Relaxed structures from a DFT study of TiI adsorbed on Si-terminated C49-TiSi2(021) (axes a < c < b)

They can include metastable forms and reference structures, such as a clean host or a free molecule. Learned potentials proposed many of the starting structures, and made any amorphous part.

A slab (ISi60Ti31), relaxed in rev-vdW-DF2 with the first 50 atoms held:
92
Lattice="11.7086 0 0 -1.6479 11.592 0 0 0 25" pbc="T T F"
Si 1.822 2.099 6
Si 10.859 4.418 6
Si 8.188 6.736 6
Si 5.517 9.055 6
Si 2.845 11.373 6
Si 8.806 2.053 6.371
Si 6.135 4.371 6.371
Si 3.464 6.689 6.371
Si 0.793 9.008 6.371
Si 9.83 11.326 6.371
Ti 7.108 0.096 7.026
Ti 4.437 2.414 7.026
Ti 1.766 4.732 7.026
Ti -0.906 7.051 7.026
Ti 8.132 9.369 7.026
Ti 11.299 2.226 7.299
Ti 8.627 4.544 7.299
Ti 5.956 6.863 7.299
Ti 3.285 9.181 7.299
Ti 0.614 11.499 7.299
Si 9.6 0.269 7.954
Si 6.929 2.587 7.954
Si 4.258 4.906 7.954
Si 1.586 7.224 7.954
Si -1.085 9.543 7.954
Si 4.876 0.222 8.325
Si 2.205 2.541 8.325
Si -0.466 4.859 8.325
Si 8.571 7.177 8.325
Si 5.9 9.496 8.325
Si 0.732 0.844 9.162
Si 9.77 3.162 9.162
Si 7.098 5.481 9.162
Si 4.427 7.799 9.162
Si 1.756 10.117 9.162
Si 7.717 0.797 9.533
Si 5.045 3.115 9.533
Si 2.374 5.434 9.533
Si -0.297 7.752 9.533
Si 8.74 10.07 9.533
Ti 3.347 1.158 10.188
Ti 0.676 3.477 10.188
Ti 9.713 5.795 10.188
Ti 7.042 8.114 10.188
Ti 4.371 10.432 10.188
Ti 10.209 0.97 10.46
Ti 7.538 3.289 10.46
Ti 4.866 5.607 10.46
Ti 2.195 7.926 10.46
Ti -0.476 10.244 10.46
Si 5.843 1.336 11.135
Si 3.18 3.649 11.129
Si 0.5 5.965 11.123
Si 9.53 8.29 11.123
Si 6.86 10.617 11.129
Si 1.154 1.313 11.517
Si 10.175 3.631 11.511
Si 7.506 5.948 11.511
Si 4.833 8.282 11.517
Si 2.171 10.597 11.532
Si 8.712 1.949 12.332
Si 6.047 4.263 12.332
Si 3.38 6.581 12.319
Si 0.7 8.902 12.324
Si 9.734 11.228 12.319
Si 10.306 6.479 12.739
Si 3.925 1.813 12.807
Si 1.281 4.131 12.784
Si 7.604 8.805 12.784
Si 4.938 11.096 12.807
Ti 11.262 2.17 13.337
Ti 5.906 6.818 13.337
Ti 8.594 4.505 13.364
Ti 3.214 9.114 13.377
Ti 0.557 11.42 13.377
Ti 1.167 6.652 13.546
Ti 10.116 9.046 13.546
Ti 6.462 2.049 13.614
Ti 3.795 4.363 13.606
Ti 7.48 11.326 13.606
Si 4.803 0.137 14.379
Si 2.126 2.438 14.362
Si -0.54 4.611 14.376
Si 8.335 7.069 14.377
Si 5.809 9.403 14.362
Si 3.55 6.769 14.644
Si 9.897 11.423 14.644
Si 8.899 2.153 14.651
Si 6.222 4.477 14.651
Si 0.78 8.993 14.684
Ti 10.652 6.878 15.313
I -0.562 7.44 17.797

A slab (ISi60Ti31), relaxed in rev-vdW-DF2 with the first 50 atoms held:
92
Lattice="11.7086 0 0 -1.6479 11.592 0 0 0 25" pbc="T T F"
Si 1.822 2.099 6
Si 10.859 4.418 6
Si 8.188 6.736 6
Si 5.517 9.055 6
Si 2.845 11.373 6
Si 8.806 2.053 6.371
Si 6.135 4.371 6.371
Si 3.464 6.689 6.371
Si 0.793 9.008 6.371
Si 9.83 11.326 6.371
Ti 7.108 0.096 7.026
Ti 4.437 2.414 7.026
Ti 1.766 4.732 7.026
Ti -0.906 7.051 7.026
Ti 8.132 9.369 7.026
Ti 11.299 2.226 7.299
Ti 8.627 4.544 7.299
Ti 5.956 6.863 7.299
Ti 3.285 9.181 7.299
Ti 0.614 11.499 7.299
Si 9.6 0.269 7.954
Si 6.929 2.587 7.954
Si 4.258 4.906 7.954
Si 1.586 7.224 7.954
Si -1.085 9.543 7.954
Si 4.876 0.222 8.325
Si 2.205 2.541 8.325
Si -0.466 4.859 8.325
Si 8.571 7.177 8.325
Si 5.9 9.496 8.325
Si 0.732 0.844 9.162
Si 9.77 3.162 9.162
Si 7.098 5.481 9.162
Si 4.427 7.799 9.162
Si 1.756 10.117 9.162
Si 7.717 0.797 9.533
Si 5.045 3.115 9.533
Si 2.374 5.434 9.533
Si -0.297 7.752 9.533
Si 8.74 10.07 9.533
Ti 3.347 1.158 10.188
Ti 0.676 3.477 10.188
Ti 9.713 5.795 10.188
Ti 7.042 8.114 10.188
Ti 4.371 10.432 10.188
Ti 10.209 0.97 10.46
Ti 7.538 3.289 10.46
Ti 4.866 5.607 10.46
Ti 2.195 7.926 10.46
Ti -0.476 10.244 10.46
Si 5.837 1.343 11.129
Si 3.172 3.654 11.135
Si 0.508 5.968 11.129
Si 9.537 8.284 11.123
Si 6.859 10.608 11.123
Si 1.148 1.323 11.532
Si 10.191 3.632 11.517
Si 7.504 5.95 11.511
Si 4.834 8.267 11.511
Si 2.161 10.601 11.517
Si 8.711 1.954 12.319
Si 6.041 4.268 12.332
Si 3.375 6.581 12.332
Si 0.709 8.899 12.319
Si 9.738 11.22 12.325
Si 7.635 8.797 12.739
Si 3.914 1.823 12.807
Si 1.253 4.132 12.807
Si 10.318 6.449 12.783
Si 4.933 11.123 12.784
Ti 8.59 4.489 13.337
Ti 3.235 9.136 13.337
Ti 11.242 2.146 13.378
Ti 5.922 6.823 13.364
Ti 0.543 11.432 13.377
Ti 10.204 8.97 13.546
Ti 7.445 11.365 13.546
Ti 6.457 2.053 13.606
Ti 3.791 4.368 13.614
Ti 1.123 6.681 13.606
Si 4.785 0.129 14.362
Si 2.131 2.456 14.378
Si -0.546 4.756 14.362
Si 8.497 6.929 14.377
Si 5.665 9.388 14.375
Si 8.874 2.15 14.645
Si 0.879 9.088 14.644
Si 6.228 4.471 14.651
Si 3.55 6.794 14.651
Si 9.816 11.31 14.684
Ti 7.981 9.196 15.314
I 8.467 9.753 17.801

A slab (ISi60Ti31), relaxed in rev-vdW-DF2 with the first 50 atoms held:
92
Lattice="11.7086 0 0 -1.6479 11.592 0 0 0 25" pbc="T T F"
Si 1.822 2.099 6
Si 10.859 4.418 6
Si 8.188 6.736 6
Si 5.517 9.055 6
Si 2.845 11.373 6
Si 8.806 2.053 6.371
Si 6.135 4.371 6.371
Si 3.464 6.689 6.371
Si 0.793 9.008 6.371
Si 9.83 11.326 6.371
Ti 7.108 0.096 7.026
Ti 4.437 2.414 7.026
Ti 1.766 4.732 7.026
Ti -0.906 7.051 7.026
Ti 8.132 9.369 7.026
Ti 11.299 2.226 7.299
Ti 8.627 4.544 7.299
Ti 5.956 6.863 7.299
Ti 3.285 9.181 7.299
Ti 0.614 11.499 7.299
Si 9.6 0.269 7.954
Si 6.929 2.587 7.954
Si 4.258 4.906 7.954
Si 1.586 7.224 7.954
Si -1.085 9.543 7.954
Si 4.876 0.222 8.325
Si 2.205 2.541 8.325
Si -0.466 4.859 8.325
Si 8.571 7.177 8.325
Si 5.9 9.496 8.325
Si 0.732 0.844 9.162
Si 9.77 3.162 9.162
Si 7.098 5.481 9.162
Si 4.427 7.799 9.162
Si 1.756 10.117 9.162
Si 7.717 0.797 9.533
Si 5.045 3.115 9.533
Si 2.374 5.434 9.533
Si -0.297 7.752 9.533
Si 8.74 10.07 9.533
Ti 3.347 1.158 10.188
Ti 0.676 3.477 10.188
Ti 9.713 5.795 10.188
Ti 7.042 8.114 10.188
Ti 4.371 10.432 10.188
Ti 10.209 0.97 10.46
Ti 7.538 3.289 10.46
Ti 4.866 5.607 10.46
Ti 2.195 7.926 10.46
Ti -0.476 10.244 10.46
Si 5.842 1.329 11.115
Si 3.165 3.653 11.115
Si 0.482 5.995 11.115
Si 9.536 8.29 11.141
Si 6.891 10.594 11.115
Si 1.157 1.302 11.536
Si 10.174 3.645 11.516
Si 7.51 5.955 11.536
Si 4.848 8.267 11.516
Si 2.149 10.602 11.536
Si 8.719 1.94 12.321
Si 6.036 4.257 12.345
Si 3.365 6.587 12.321
Si 0.693 8.913 12.337
Si 9.75 11.214 12.336
Si 3.941 1.843 12.707
Si 1.227 4.203 12.716
Si 5.012 11.08 12.716
Si 10.274 6.454 12.81
Si 7.615 8.762 12.81
Ti 11.239 2.179 13.336
Ti 3.247 9.116 13.336
Ti 8.554 4.471 13.38
Ti 5.894 6.78 13.38
Ti 6.503 1.995 13.544
Ti 3.731 4.401 13.544
Ti 0.602 11.486 13.521
Ti 1.108 6.689 13.596
Ti 10.151 8.997 13.607
Ti 7.49 11.313 13.596
Si 1.884 2.567 14.348
Si 3.299 11.501 14.349
Si -0.548 4.748 14.352
Si 8.484 7.077 14.374
Si 5.801 9.399 14.352
Si 8.886 2.124 14.648
Si 3.523 6.778 14.648
Si 6.102 4.332 14.704
Si 0.882 9.079 14.667
Si 9.887 11.424 14.666
Ti 4.131 2.06 15.204
I 2.591 0.287 16.681
